Relaxed structures from a DFT study of the reaction N-GaMe2* + NH2 → N-GaMe(CH2)* + NH3 (hydrogen abstraction by a radical; following N-H* + GaMe3 → N-GaMe2* + CH4; the grafted Ga is bonded to one N and one NH2 of the surface) on GaN(10-10), with one NH2 on each top Ga and one H on each top N

They can include metastable forms, forms that only their symmetry keeps from distorting, and reference structures, such as a clean host or a free molecule. Many lattices were held, and may come from another functional. Learned potentials proposed many of the starting structures, and made any amorphous part.

A slab (2 C, 49 Ga, 43 H and 61 N atoms, net moment 1 μB), relaxed in r2SCAN+rVV10 with the first 72 atoms held:
155
Lattice="10.8451 0 0 -4.9375 9.0948 0 0 0 30" pbc="T T F"
H 2.153 0.94 6
H 4.947 2.454 6.001
H 7.739 3.969 6
H -0.313 5.485 6.001
H 2.476 7.002 6
H 5.27 8.517 6.001
H 4.32 0.944 6.148
H 7.113 2.458 6.148
H -0.94 3.975 6.149
H 1.854 5.49 6.149
H 4.644 7.007 6.148
H -3.407 8.523 6.148
N 1.445 0.383 6.471
N 4.237 1.899 6.471
N 7.03 3.414 6.471
N -1.023 4.93 6.472
N 1.769 6.446 6.472
N 4.561 7.962 6.471
H 8.385 1.216 7.479
H 0.332 2.733 7.479
H 3.125 4.248 7.479
H 5.918 5.764 7.479
H -2.136 7.279 7.479
H 0.656 8.796 7.479
Ga 1.394 0.711 8.309
Ga 4.186 2.227 8.309
Ga 6.978 3.742 8.309
Ga -1.074 5.258 8.31
Ga 1.718 6.775 8.31
Ga 4.51 8.29 8.309
N 8.537 0.934 8.448
N 0.484 2.45 8.448
N 3.276 3.966 8.448
N 6.068 5.481 8.448
N -1.985 6.997 8.448
N 0.807 8.513 8.448
Ga 6.809 0.778 9.312
N 3.084 0.95 9.274
Ga -1.244 2.294 9.312
N 5.876 2.466 9.274
Ga 1.548 3.81 9.312
N 8.668 3.982 9.274
Ga 4.341 5.326 9.312
N 0.615 5.498 9.275
Ga -3.712 6.842 9.312
N 3.407 7.013 9.274
Ga -0.92 8.357 9.312
N 6.199 8.529 9.274
N 7.122 0.198 11.128
Ga 2.79 1.514 11.105
N -0.93 1.714 11.127
Ga 5.582 3.03 11.106
N 1.862 3.23 11.127
Ga 8.374 4.546 11.106
N 4.654 4.746 11.127
Ga 0.321 6.062 11.106
N -3.399 6.261 11.127
Ga 3.113 7.577 11.106
N -0.607 7.777 11.128
Ga 5.905 9.093 11.105
Ga 5.421 0.001 12.048
N 1.697 0.198 12.031
Ga 8.213 1.517 12.047
N 4.49 1.714 12.031
Ga 0.16 3.033 12.048
N 7.282 3.229 12.032
Ga 2.952 4.549 12.048
N -0.771 4.745 12.031
Ga 5.744 6.064 12.048
N 2.021 6.261 12.031
Ga -2.309 7.58 12.048
N 4.813 7.777 12.031
Ga 1.4 0.763 13.868
N 8.514 0.954 13.879
Ga 4.188 2.275 13.873
N 0.463 2.471 13.878
Ga 6.971 3.786 13.872
N 3.256 3.987 13.884
Ga -1.074 5.305 13.864
N 6.045 5.501 13.881
Ga 1.718 6.824 13.864
N -2.004 7.019 13.878
Ga 4.509 8.336 13.864
N 0.788 8.536 13.879
Ga 6.813 0.764 14.807
N 3.095 0.963 14.806
Ga 9.606 2.274 14.798
N 5.88 2.475 14.815
Ga 1.555 3.782 14.806
N 8.676 3.987 14.784
Ga 4.352 5.296 14.814
N 0.63 5.501 14.784
Ga 7.139 6.823 14.797
N 3.421 7.013 14.789
Ga -0.916 8.343 14.801
N -4.632 8.538 14.783
Ga -0.01 0.024 16.599
N 7.111 0.206 16.634
Ga 2.824 1.534 16.65
N 9.91 1.72 16.629
N 1.851 3.221 16.643
Ga 8.357 4.565 16.601
Ga 0.312 6.096 16.597
N 7.43 6.26 16.626
Ga 3.098 7.607 16.602
N -0.618 7.785 16.627
Ga 5.558 3.001 16.669
N 4.654 4.729 16.658
N 1.709 0.171 17.49
N 7.312 3.202 17.504
N -0.763 4.744 17.465
N 2.038 6.238 17.485
N 4.824 7.764 17.466
Ga 8.232 1.469 17.605
N 4.49 1.698 17.623
Ga 0.145 3.023 17.582
Ga 2.952 4.529 17.562
Ga 5.747 6.048 17.586
Ga -2.295 7.533 17.59
Ga 0.482 9.075 17.601
H 1.553 0.482 18.45
H -0.948 5.132 18.4
H 1.856 6.637 18.417
H 4.647 8.144 18.405
H 7.145 3.539 18.456
N 8.625 0.758 19.317
N -1.966 6.828 19.314
N 0.873 8.295 19.292
N 0.392 2.694 19.434
N 3.12 3.834 19.356
N 6.067 5.599 19.396
Ga 4.215 2.152 19.545
H 7.881 0.118 19.595
H 2.173 3.477 19.593
H -2.735 6.207 19.574
H 0.13 7.648 19.556
H 0.079 1.769 19.718
H 5.371 4.965 19.774
H 8.671 1.466 20.043
H -0.164 3.346 19.983
H 6.001 6.433 19.976
H -1.908 7.53 20.045
H 0.939 8.972 20.046
H 3.373 4.503 20.092
H 2.253 0.454 20.24
H 6.604 3.313 20.433
C 5.901 2.484 20.517
C 3.099 0.972 20.696
H 3.727 0.223 21.19
H 6.181 1.795 21.318
H 2.679 1.615 21.479
N 4.091 5.025 22.008
H 4.805 4.3 22.055
H 4.521 5.889 22.32
H 3.382 4.785 22.694

A slab (2 C, 49 Ga, 40 H and 60 N atoms, net moment 1 μB), relaxed in r2SCAN+rVV10 with the first 72 atoms held:
151
Lattice="10.8451 0 0 -4.9375 9.0948 0 0 0 30" pbc="T T F"
H 2.153 0.94 6
H 4.947 2.454 6.001
H 7.739 3.969 6
H -0.313 5.485 6.001
H 2.476 7.003 6
H 5.271 8.517 6.001
H 4.32 0.944 6.148
H 7.113 2.458 6.148
H -0.94 3.975 6.149
H 1.854 5.49 6.149
H 4.644 7.007 6.148
H -3.407 8.523 6.148
N 1.445 0.383 6.471
N 4.237 1.899 6.471
N 7.03 3.414 6.471
N -1.023 4.93 6.472
N 1.769 6.446 6.472
N 4.561 7.962 6.471
H 8.385 1.216 7.479
H 0.332 2.733 7.479
H 3.125 4.248 7.479
H 5.918 5.764 7.479
H -2.135 7.279 7.479
H 0.656 8.796 7.479
Ga 1.394 0.711 8.309
Ga 4.186 2.227 8.309
Ga 6.979 3.743 8.309
Ga -1.074 5.258 8.309
Ga 1.718 6.775 8.31
Ga 4.51 8.29 8.309
N 8.537 0.934 8.448
N 0.484 2.45 8.448
N 3.276 3.966 8.448
N 6.068 5.481 8.448
N -1.985 6.997 8.448
N 0.807 8.513 8.448
Ga 6.809 0.778 9.312
N 3.084 0.95 9.274
Ga -1.244 2.294 9.312
N 5.876 2.466 9.274
Ga 1.548 3.81 9.312
N 8.668 3.982 9.274
Ga 4.341 5.326 9.312
N 0.615 5.498 9.275
Ga -3.712 6.841 9.312
N 3.407 7.013 9.274
Ga -0.92 8.357 9.312
N 6.199 8.529 9.274
N 7.122 0.198 11.127
Ga 2.79 1.514 11.105
N -0.93 1.714 11.127
Ga 5.582 3.03 11.106
N 1.862 3.23 11.127
Ga 8.374 4.546 11.106
N 4.654 4.745 11.127
Ga 0.321 6.062 11.106
N -3.399 6.261 11.127
Ga 3.113 7.577 11.106
N -0.607 7.777 11.128
Ga 5.905 9.093 11.105
Ga 5.421 0.001 12.048
N 1.697 0.198 12.031
Ga 8.213 1.517 12.047
N 4.489 1.714 12.031
Ga 0.16 3.033 12.048
N 7.282 3.229 12.032
Ga 2.952 4.549 12.048
N -0.771 4.745 12.031
Ga 5.745 6.064 12.048
N 2.021 6.261 12.031
Ga -2.309 7.58 12.048
N 4.813 7.777 12.031
Ga 1.401 0.761 13.868
N 8.517 0.956 13.881
Ga 4.189 2.275 13.873
N 0.464 2.471 13.877
Ga 6.973 3.785 13.872
N 3.256 3.986 13.882
Ga -1.074 5.305 13.865
N 6.048 5.501 13.878
Ga 1.718 6.824 13.864
N -2.004 7.019 13.88
Ga 4.51 8.336 13.864
N 0.788 8.537 13.88
Ga 6.814 0.764 14.806
N 3.096 0.962 14.804
Ga -1.236 2.276 14.8
N 5.882 2.475 14.815
Ga 1.555 3.781 14.804
N 8.676 3.986 14.788
Ga 4.355 5.298 14.806
N 0.63 5.501 14.785
Ga 7.14 6.82 14.803
N 3.421 7.014 14.785
Ga -0.914 8.343 14.803
N -4.631 8.536 14.78
Ga -0.009 0.019 16.597
N 7.112 0.207 16.635
Ga 2.825 1.53 16.647
N -0.923 1.723 16.633
N 1.854 3.218 16.643
Ga 8.357 4.563 16.606
N 4.657 4.73 16.646
Ga 0.308 6.096 16.597
N 7.427 6.255 16.632
Ga 3.101 7.608 16.599
N -0.615 7.788 16.631
Ga 5.559 3.003 16.667
N 1.711 0.165 17.482
N 7.313 3.195 17.509
Ga 2.955 4.535 17.538
N -0.765 4.744 17.468
N 2.036 6.242 17.48
N 4.827 7.759 17.464
Ga 8.245 1.461 17.598
N 4.486 1.705 17.624
Ga 0.154 3.03 17.591
Ga 5.74 6.049 17.599
Ga -2.291 7.526 17.596
Ga 0.482 9.08 17.607
H 1.549 0.458 18.446
H -0.957 5.139 18.4
H 1.864 6.631 18.416
H 4.631 8.172 18.39
H 7.156 3.506 18.471
N 8.671 0.714 19.281
N -1.968 6.825 19.318
N 0.883 8.336 19.311
N 3.151 3.908 19.358
N 6.035 5.65 19.413
Ga 4.189 2.184 19.53
N 0.418 2.826 19.458
H -2.815 6.32 19.602
H 0.167 7.66 19.573
H 7.896 0.186 19.677
H 2.191 3.68 19.678
H 5.841 4.706 19.744
H 0.438 1.882 19.829
H 9.004 1.365 19.983
H -0.3 3.322 19.98
H 3.55 4.623 19.96
H -1.82 7.537 20.027
H 5.622 6.303 20.071
H 0.907 9.017 20.066
H 2.241 0.464 20.208
H 6.853 2.269 20.256
C 5.848 2.625 20.485
C 3.052 1.024 20.681
H 3.68 0.301 21.209
H 2.597 1.674 21.435
H 5.8 3.095 21.47

A slab (2 C, 49 Ga, 40 H and 60 N atoms, net moment 1 μB), relaxed in r2SCAN+rVV10 with the first 72 atoms held:
151
Lattice="10.8451 0 0 -4.9375 9.0948 0 0 0 30" pbc="T T F"
H 2.153 0.94 6
H 4.947 2.454 6.001
H 7.739 3.969 6
H -0.313 5.485 6.001
H 2.476 7.003 6
H 5.271 8.517 6.001
H 4.32 0.944 6.148
H 7.113 2.458 6.148
H -0.94 3.975 6.149
H 1.854 5.49 6.149
H 4.644 7.007 6.148
H -3.407 8.523 6.148
N 1.445 0.383 6.471
N 4.237 1.899 6.471
N 7.03 3.414 6.471
N -1.023 4.93 6.472
N 1.769 6.446 6.472
N 4.561 7.962 6.471
H 8.385 1.216 7.479
H 0.332 2.733 7.479
H 3.125 4.248 7.479
H 5.918 5.764 7.479
H -2.135 7.279 7.479
H 0.656 8.796 7.479
Ga 1.394 0.711 8.309
Ga 4.186 2.227 8.309
Ga 6.979 3.743 8.309
Ga -1.074 5.258 8.309
Ga 1.718 6.775 8.31
Ga 4.51 8.29 8.309
N 8.537 0.934 8.448
N 0.484 2.45 8.448
N 3.276 3.966 8.448
N 6.068 5.481 8.448
N -1.985 6.997 8.448
N 0.807 8.513 8.448
Ga 6.809 0.778 9.312
N 3.084 0.95 9.274
Ga -1.244 2.294 9.312
N 5.876 2.466 9.274
Ga 1.548 3.81 9.312
N 8.668 3.982 9.274
Ga 4.341 5.326 9.312
N 0.615 5.498 9.275
Ga -3.712 6.841 9.312
N 3.407 7.013 9.274
Ga -0.92 8.357 9.312
N 6.199 8.529 9.274
N 7.122 0.198 11.127
Ga 2.79 1.514 11.105
N -0.93 1.714 11.127
Ga 5.582 3.03 11.106
N 1.862 3.23 11.127
Ga 8.374 4.546 11.106
N 4.654 4.745 11.127
Ga 0.321 6.062 11.106
N -3.399 6.261 11.127
Ga 3.113 7.577 11.106
N -0.607 7.777 11.128
Ga 5.905 9.093 11.105
Ga 5.421 0.001 12.048
N 1.697 0.198 12.031
Ga 8.213 1.517 12.047
N 4.489 1.714 12.031
Ga 0.16 3.033 12.048
N 7.282 3.229 12.032
Ga 2.952 4.549 12.048
N -0.771 4.745 12.031
Ga 5.745 6.064 12.048
N 2.021 6.261 12.031
Ga -2.309 7.58 12.048
N 4.813 7.777 12.031
Ga 1.401 0.762 13.867
N 8.517 0.958 13.881
Ga 4.187 2.275 13.872
N 0.464 2.471 13.877
Ga 6.972 3.786 13.871
N 3.255 3.987 13.882
Ga -1.076 5.306 13.866
N 6.048 5.502 13.878
Ga 1.715 6.823 13.863
N -2.005 7.02 13.883
Ga 4.508 8.337 13.862
N 0.786 8.537 13.88
Ga 6.811 0.767 14.803
N 3.095 0.963 14.806
Ga -1.236 2.28 14.801
N 5.879 2.477 14.809
Ga 1.554 3.783 14.804
N 8.673 3.989 14.79
Ga 4.354 5.299 14.805
N 0.627 5.502 14.788
Ga 7.138 6.819 14.804
N 3.419 7.014 14.78
Ga -0.915 8.344 14.807
N -4.631 8.535 14.778
Ga -0.007 0.029 16.588
N 7.105 0.21 16.63
Ga 2.83 1.535 16.649
N -0.916 1.731 16.634
N 1.859 3.221 16.642
Ga 8.354 4.558 16.612
N 4.658 4.733 16.642
Ga 0.304 6.094 16.602
N 7.423 6.253 16.642
Ga 3.086 7.61 16.59
N -0.618 7.79 16.638
Ga 5.557 3.004 16.662
N 4.819 7.771 17.442
N 1.71 0.168 17.481
N 7.309 3.186 17.498
Ga 2.956 4.539 17.54
N -0.769 4.739 17.473
N 2.033 6.242 17.474
Ga 8.251 1.456 17.59
N 4.488 1.711 17.624
Ga 0.17 3.035 17.598
Ga 5.726 6.053 17.595
Ga -2.298 7.532 17.589
Ga 0.481 9.087 17.613
H 1.537 0.464 18.441
H -0.935 5.119 18.414
H 1.863 6.633 18.412
H 4.615 8.117 18.384
H 7.145 3.443 18.476
N -1.978 6.85 19.324
N 0.915 8.342 19.305
N 8.549 0.926 19.357
N 3.224 3.97 19.36
N 5.663 5.731 19.448
Ga 4.22 2.231 19.535
N 0.443 2.858 19.458
H -2.766 6.279 19.621
H 0.185 7.707 19.623
H 8.075 0.099 19.699
H 9.481 1.002 19.74
H 0.863 2.017 19.836
H 2.295 3.869 19.784
H 3.769 4.702 19.824
H 6.053 4.868 19.822
H -0.399 3.036 19.998
H 5.98 6.497 20.032
H -1.861 7.555 20.045
H 1.036 9.03 20.044
H 2.285 0.475 20.185
H 6.872 2.224 20.322
C 5.887 2.673 20.469
C 3.077 1.054 20.669
H 3.717 0.34 21.195
H 2.604 1.684 21.431
H 5.824 3.255 21.392

A slab (2 C, 49 Ga, 40 H and 60 N atoms, net moment 1 μB), relaxed in r2SCAN+rVV10 with the first 72 atoms held:
151
Lattice="10.8451 0 0 -4.9375 9.0948 0 0 0 30" pbc="T T F"
H 2.153 0.94 6
H 4.947 2.454 6.001
H 7.739 3.969 6
H -0.313 5.485 6.001
H 2.476 7.003 6
H 5.271 8.517 6.001
H 4.32 0.944 6.148
H 7.113 2.458 6.148
H -0.94 3.975 6.149
H 1.854 5.49 6.149
H 4.644 7.007 6.148
H -3.407 8.523 6.148
N 1.445 0.383 6.471
N 4.237 1.899 6.471
N 7.03 3.414 6.471
N -1.023 4.93 6.472
N 1.769 6.446 6.472
N 4.561 7.962 6.471
H 8.385 1.216 7.479
H 0.332 2.733 7.479
H 3.125 4.248 7.479
H 5.918 5.764 7.479
H -2.135 7.279 7.479
H 0.656 8.796 7.479
Ga 1.394 0.711 8.309
Ga 4.186 2.227 8.309
Ga 6.979 3.743 8.309
Ga -1.074 5.258 8.309
Ga 1.718 6.775 8.31
Ga 4.51 8.29 8.309
N 8.537 0.934 8.448
N 0.484 2.45 8.448
N 3.276 3.966 8.448
N 6.068 5.481 8.448
N -1.985 6.997 8.448
N 0.807 8.513 8.448
Ga 6.809 0.778 9.312
N 3.084 0.95 9.274
Ga -1.244 2.294 9.312
N 5.876 2.466 9.274
Ga 1.548 3.81 9.312
N 8.668 3.982 9.274
Ga 4.341 5.326 9.312
N 0.615 5.498 9.275
Ga -3.712 6.841 9.312
N 3.407 7.013 9.274
Ga -0.92 8.357 9.312
N 6.199 8.529 9.274
N 7.122 0.198 11.127
Ga 2.79 1.514 11.105
N -0.93 1.714 11.127
Ga 5.582 3.03 11.106
N 1.862 3.23 11.127
Ga 8.374 4.546 11.106
N 4.654 4.745 11.127
Ga 0.321 6.062 11.106
N -3.399 6.261 11.127
Ga 3.113 7.577 11.106
N -0.607 7.777 11.128
Ga 5.905 9.093 11.105
Ga 5.421 0.001 12.048
N 1.697 0.198 12.031
Ga 8.213 1.517 12.047
N 4.489 1.714 12.031
Ga 0.16 3.033 12.048
N 7.282 3.229 12.032
Ga 2.952 4.549 12.048
N -0.771 4.745 12.031
Ga 5.745 6.064 12.048
N 2.021 6.261 12.031
Ga -2.309 7.58 12.048
N 4.813 7.777 12.031
Ga 1.399 0.761 13.871
N 8.515 0.956 13.883
Ga 4.186 2.274 13.873
N 0.464 2.47 13.879
Ga 6.971 3.784 13.869
N 3.258 3.988 13.882
Ga -1.074 5.305 13.862
N 6.048 5.502 13.877
Ga 1.719 6.824 13.864
N -2.003 7.02 13.877
Ga 4.508 8.338 13.866
N 0.79 8.538 13.879
Ga 6.813 0.764 14.81
N 3.094 0.963 14.806
Ga 9.611 2.271 14.806
N 5.879 2.474 14.812
Ga 1.557 3.779 14.803
N 8.678 3.982 14.777
Ga 4.356 5.302 14.806
N 0.631 5.498 14.779
Ga 7.138 6.827 14.793
N 3.42 7.017 14.792
Ga -0.915 8.346 14.8
N -4.636 8.54 14.79
Ga -0.001 0.015 16.616
N 7.117 0.215 16.643
N -0.921 1.716 16.644
N 1.863 3.214 16.642
Ga 8.348 4.567 16.587
N 4.657 4.737 16.647
Ga 0.31 6.101 16.588
N 7.425 6.262 16.616
Ga 3.1 7.613 16.608
N -0.606 7.796 16.624
Ga 2.826 1.517 16.658
Ga 5.55 3.005 16.662
N -0.767 4.733 17.441
N 1.721 0.147 17.494
N 7.301 3.209 17.49
Ga 2.953 4.542 17.531
N 2.031 6.243 17.476
N 4.824 7.757 17.491
Ga 8.237 1.492 17.602
N 4.487 1.711 17.631
Ga 0.169 3.03 17.587
Ga 5.754 6.041 17.593
Ga -2.274 7.507 17.586
Ga 0.49 9.088 17.614
H 7.152 3.588 18.43
H -0.954 5.093 18.381
H 1.787 6.604 18.409
H 4.598 8.111 18.429
H 1.603 0.419 18.474
N 8.615 0.839 19.339
N 0.887 8.314 19.303
N 0.457 2.885 19.448
N 3.176 3.95 19.362
N 6.161 5.504 19.353
N -2.007 6.958 19.352
Ga 4.168 2.185 19.542
H 9.527 1.176 19.639
H -2.54 6.146 19.645
H 1.807 8.608 19.626
H 2.208 3.764 19.684
H -1.051 6.915 19.683
H 0.877 2.039 19.826
H 5.594 4.77 19.757
H 3.563 4.685 19.949
H 7.962 1.166 20.046
H -0.355 3.108 20.015
H 6.207 6.257 20.032
H 0.231 8.56 20.039
H 6.656 2.912 20.246
H -2.203 9.038 20.307
C 2.882 1.015 20.451
C 5.752 2.508 20.705
H 6.008 1.56 21.187
H 2.42 1.384 21.372
H 5.463 3.198 21.507

A slab (2 C, 49 Ga, 40 H and 60 N atoms, net moment 1 μB), relaxed in r2SCAN+rVV10 with the first 72 atoms held:
151
Lattice="10.8451 0 0 -4.9375 9.0948 0 0 0 30" pbc="T T F"
H 2.153 0.94 6
H 4.947 2.454 6.001
H 7.739 3.969 6
H -0.313 5.485 6.001
H 2.476 7.003 6
H 5.271 8.517 6.001
H 4.32 0.944 6.148
H 7.113 2.458 6.148
H -0.94 3.975 6.149
H 1.854 5.49 6.149
H 4.644 7.007 6.148
H -3.407 8.523 6.148
N 1.445 0.383 6.471
N 4.237 1.899 6.471
N 7.03 3.414 6.471
N -1.023 4.93 6.472
N 1.769 6.446 6.472
N 4.561 7.962 6.471
H 8.385 1.216 7.479
H 0.332 2.733 7.479
H 3.125 4.248 7.479
H 5.918 5.764 7.479
H -2.135 7.279 7.479
H 0.656 8.796 7.479
Ga 1.394 0.711 8.309
Ga 4.186 2.227 8.309
Ga 6.979 3.743 8.309
Ga -1.074 5.258 8.309
Ga 1.718 6.775 8.31
Ga 4.51 8.29 8.309
N 8.537 0.934 8.448
N 0.484 2.45 8.448
N 3.276 3.966 8.448
N 6.068 5.481 8.448
N -1.985 6.997 8.448
N 0.807 8.513 8.448
Ga 6.809 0.778 9.312
N 3.084 0.95 9.274
Ga -1.244 2.294 9.312
N 5.876 2.466 9.274
Ga 1.548 3.81 9.312
N 8.668 3.982 9.274
Ga 4.341 5.326 9.312
N 0.615 5.498 9.275
Ga -3.712 6.841 9.312
N 3.407 7.013 9.274
Ga -0.92 8.357 9.312
N 6.199 8.529 9.274
N 7.122 0.198 11.127
Ga 2.79 1.514 11.105
N -0.93 1.714 11.127
Ga 5.582 3.03 11.106
N 1.862 3.23 11.127
Ga 8.374 4.546 11.106
N 4.654 4.745 11.127
Ga 0.321 6.062 11.106
N -3.399 6.261 11.127
Ga 3.113 7.577 11.106
N -0.607 7.777 11.128
Ga 5.905 9.093 11.105
Ga 5.421 0.001 12.048
N 1.697 0.198 12.031
Ga 8.213 1.517 12.047
N 4.489 1.714 12.031
Ga 0.16 3.033 12.048
N 7.282 3.229 12.032
Ga 2.952 4.549 12.048
N -0.771 4.745 12.031
Ga 5.745 6.064 12.048
N 2.021 6.261 12.031
Ga -2.309 7.58 12.048
N 4.813 7.777 12.031
Ga 1.4 0.761 13.868
N 8.516 0.955 13.881
Ga 4.188 2.275 13.873
N 0.463 2.471 13.877
Ga 6.972 3.785 13.872
N 3.255 3.986 13.882
Ga -1.075 5.305 13.865
N 6.047 5.501 13.878
Ga 1.717 6.824 13.864
N -2.005 7.019 13.88
Ga 4.51 8.336 13.864
N 0.788 8.537 13.88
Ga 6.813 0.764 14.807
N 3.095 0.963 14.804
Ga 9.608 2.275 14.8
N 5.881 2.475 14.816
Ga 1.554 3.782 14.803
N 8.675 3.986 14.787
Ga 4.354 5.298 14.807
N 0.629 5.501 14.784
Ga 7.138 6.82 14.803
N 3.42 7.014 14.786
Ga -0.916 8.344 14.803
N -4.632 8.537 14.782
Ga -0.01 0.019 16.599
N 7.11 0.208 16.636
Ga 2.823 1.531 16.647
N -0.925 1.722 16.633
N 1.851 3.219 16.643
Ga 8.355 4.564 16.605
N 4.655 4.729 16.647
Ga 0.307 6.097 16.597
N 7.425 6.256 16.632
Ga 3.1 7.609 16.6
N -0.617 7.789 16.63
Ga 5.557 3.003 16.669
N 1.71 0.167 17.483
N 7.312 3.196 17.51
Ga 2.952 4.536 17.538
N -0.767 4.746 17.467
N 2.034 6.243 17.479
N 4.826 7.758 17.467
Ga 8.243 1.462 17.598
N 4.484 1.706 17.626
Ga 0.151 3.031 17.59
Ga 5.739 6.047 17.6
Ga -2.294 7.527 17.595
Ga 0.479 9.082 17.607
H 1.552 0.46 18.447
H -0.956 5.14 18.4
H 1.86 6.632 18.415
H 4.629 8.171 18.393
H 7.157 3.51 18.471
N 8.665 0.715 19.282
N -1.971 6.831 19.319
N 0.88 8.334 19.31
N 3.137 3.907 19.357
N 6.039 5.635 19.412
Ga 4.177 2.183 19.533
N 0.408 2.829 19.458
H -2.81 6.312 19.6
H 0.159 7.663 19.573
H 7.89 0.184 19.672
H 2.176 3.678 19.672
H 5.818 4.695 19.736
H 0.422 1.885 19.83
H 8.988 1.367 19.987
H -0.309 3.329 19.978
H 3.532 4.62 19.964
H -1.837 7.546 20.028
H 5.637 6.292 20.073
H 0.908 9.015 20.064
H 2.198 0.49 20.229
H 6.841 2.275 20.238
C 5.838 2.622 20.485
C 3.034 1.028 20.683
H 3.657 0.288 21.193
H 2.611 1.682 21.454
H 5.801 3.085 21.475

A slab (2 C, 49 Ga, 40 H and 60 N atoms, net moment 1 μB), relaxed in r2SCAN+rVV10 with the first 72 atoms held:
151
Lattice="10.8451 0 0 -4.9375 9.0948 0 0 0 30" pbc="T T F"
H 2.153 0.94 6
H 4.947 2.454 6.001
H 7.739 3.969 6
H -0.313 5.485 6.001
H 2.476 7.002 6
H 5.27 8.517 6.001
H 4.32 0.944 6.148
H 7.113 2.458 6.148
H -0.94 3.975 6.149
H 1.854 5.49 6.149
H 4.644 7.007 6.148
H -3.407 8.523 6.148
N 1.445 0.383 6.471
N 4.237 1.899 6.471
N 7.03 3.414 6.471
N -1.023 4.93 6.472
N 1.769 6.446 6.472
N 4.561 7.962 6.471
H 8.385 1.216 7.479
H 0.332 2.733 7.479
H 3.125 4.248 7.479
H 5.918 5.764 7.479
H -2.136 7.279 7.479
H 0.656 8.796 7.479
Ga 1.394 0.711 8.309
Ga 4.186 2.227 8.309
Ga 6.978 3.742 8.309
Ga -1.074 5.258 8.31
Ga 1.718 6.775 8.31
Ga 4.51 8.29 8.309
N 8.537 0.934 8.448
N 0.484 2.45 8.448
N 3.276 3.966 8.448
N 6.068 5.481 8.448
N -1.985 6.997 8.448
N 0.807 8.513 8.448
Ga 6.809 0.778 9.312
N 3.084 0.95 9.274
Ga -1.244 2.294 9.312
N 5.876 2.466 9.274
Ga 1.548 3.81 9.312
N 8.668 3.982 9.274
Ga 4.341 5.326 9.312
N 0.615 5.498 9.275
Ga -3.712 6.842 9.312
N 3.407 7.013 9.274
Ga -0.92 8.357 9.312
N 6.199 8.529 9.274
N 7.122 0.198 11.128
Ga 2.79 1.514 11.105
N -0.93 1.714 11.127
Ga 5.582 3.03 11.106
N 1.862 3.23 11.127
Ga 8.374 4.546 11.106
N 4.654 4.746 11.127
Ga 0.321 6.062 11.106
N -3.399 6.261 11.127
Ga 3.113 7.577 11.106
N -0.607 7.777 11.128
Ga 5.905 9.093 11.105
Ga 5.421 0.001 12.048
N 1.697 0.198 12.031
Ga 8.213 1.517 12.047
N 4.49 1.714 12.031
Ga 0.16 3.033 12.048
N 7.282 3.229 12.032
Ga 2.952 4.549 12.048
N -0.771 4.745 12.031
Ga 5.744 6.064 12.048
N 2.021 6.261 12.031
Ga -2.309 7.58 12.048
N 4.813 7.777 12.031
Ga 1.4 0.762 13.868
N 8.516 0.955 13.88
Ga 4.188 2.275 13.873
N 0.463 2.471 13.878
Ga 6.972 3.785 13.871
N 3.256 3.986 13.883
Ga -1.074 5.306 13.864
N 6.047 5.501 13.879
Ga 1.719 6.824 13.864
N -2.005 7.019 13.879
Ga 4.51 8.336 13.864
N 0.788 8.537 13.88
Ga 6.814 0.763 14.808
N 3.095 0.963 14.804
Ga 9.608 2.275 14.801
N 5.881 2.474 14.814
Ga 1.555 3.781 14.804
N 8.677 3.986 14.784
Ga 4.354 5.297 14.809
N 0.63 5.501 14.784
Ga 7.138 6.822 14.801
N 3.421 7.014 14.788
Ga -0.916 8.344 14.802
N -4.632 8.538 14.783
Ga -0.01 0.021 16.6
N 7.112 0.206 16.636
Ga 2.824 1.531 16.648
N -0.93 1.721 16.635
N 1.851 3.219 16.643
Ga 8.357 4.566 16.6
Ga 0.31 6.097 16.596
N 7.425 6.257 16.63
Ga 3.101 7.608 16.603
N -0.618 7.787 16.628
Ga 5.557 3.001 16.665
N 4.655 4.728 16.65
N 1.711 0.168 17.485
N 7.312 3.2 17.501
Ga 2.953 4.531 17.545
N -0.766 4.745 17.465
N 2.037 6.239 17.482
N 4.827 7.761 17.472
Ga 8.236 1.466 17.606
N 4.488 1.702 17.622
Ga 0.147 3.028 17.588
Ga 5.74 6.045 17.596
Ga -2.295 7.528 17.593
Ga 0.481 9.076 17.605
H 1.555 0.467 18.448
H -0.955 5.138 18.398
H 1.855 6.637 18.415
H 4.638 8.16 18.403
H 7.158 3.536 18.453
N 8.646 0.742 19.304
N -1.974 6.824 19.315
N 0.874 8.301 19.297
N 3.148 3.874 19.357
N 6.05 5.596 19.402
Ga 4.201 2.151 19.541
N 0.419 2.788 19.451
H 7.876 0.17 19.646
H 2.191 3.59 19.648
H -2.783 6.253 19.578
H 0.13 7.659 19.57
H 0.283 1.843 19.797
H 5.634 4.74 19.752
H 8.837 1.434 20.021
H -0.223 3.371 19.982
H 3.479 4.59 19.999
H -1.884 7.529 20.04
H 0.947 8.984 20.047
H 5.806 6.332 20.058
H 2.22 0.46 20.214
H 6.753 3.067 20.322
C 5.869 2.47 20.541
C 3.052 0.995 20.676
H 3.673 0.253 21.188
H 2.618 1.642 21.446
H 5.96 1.988 21.518
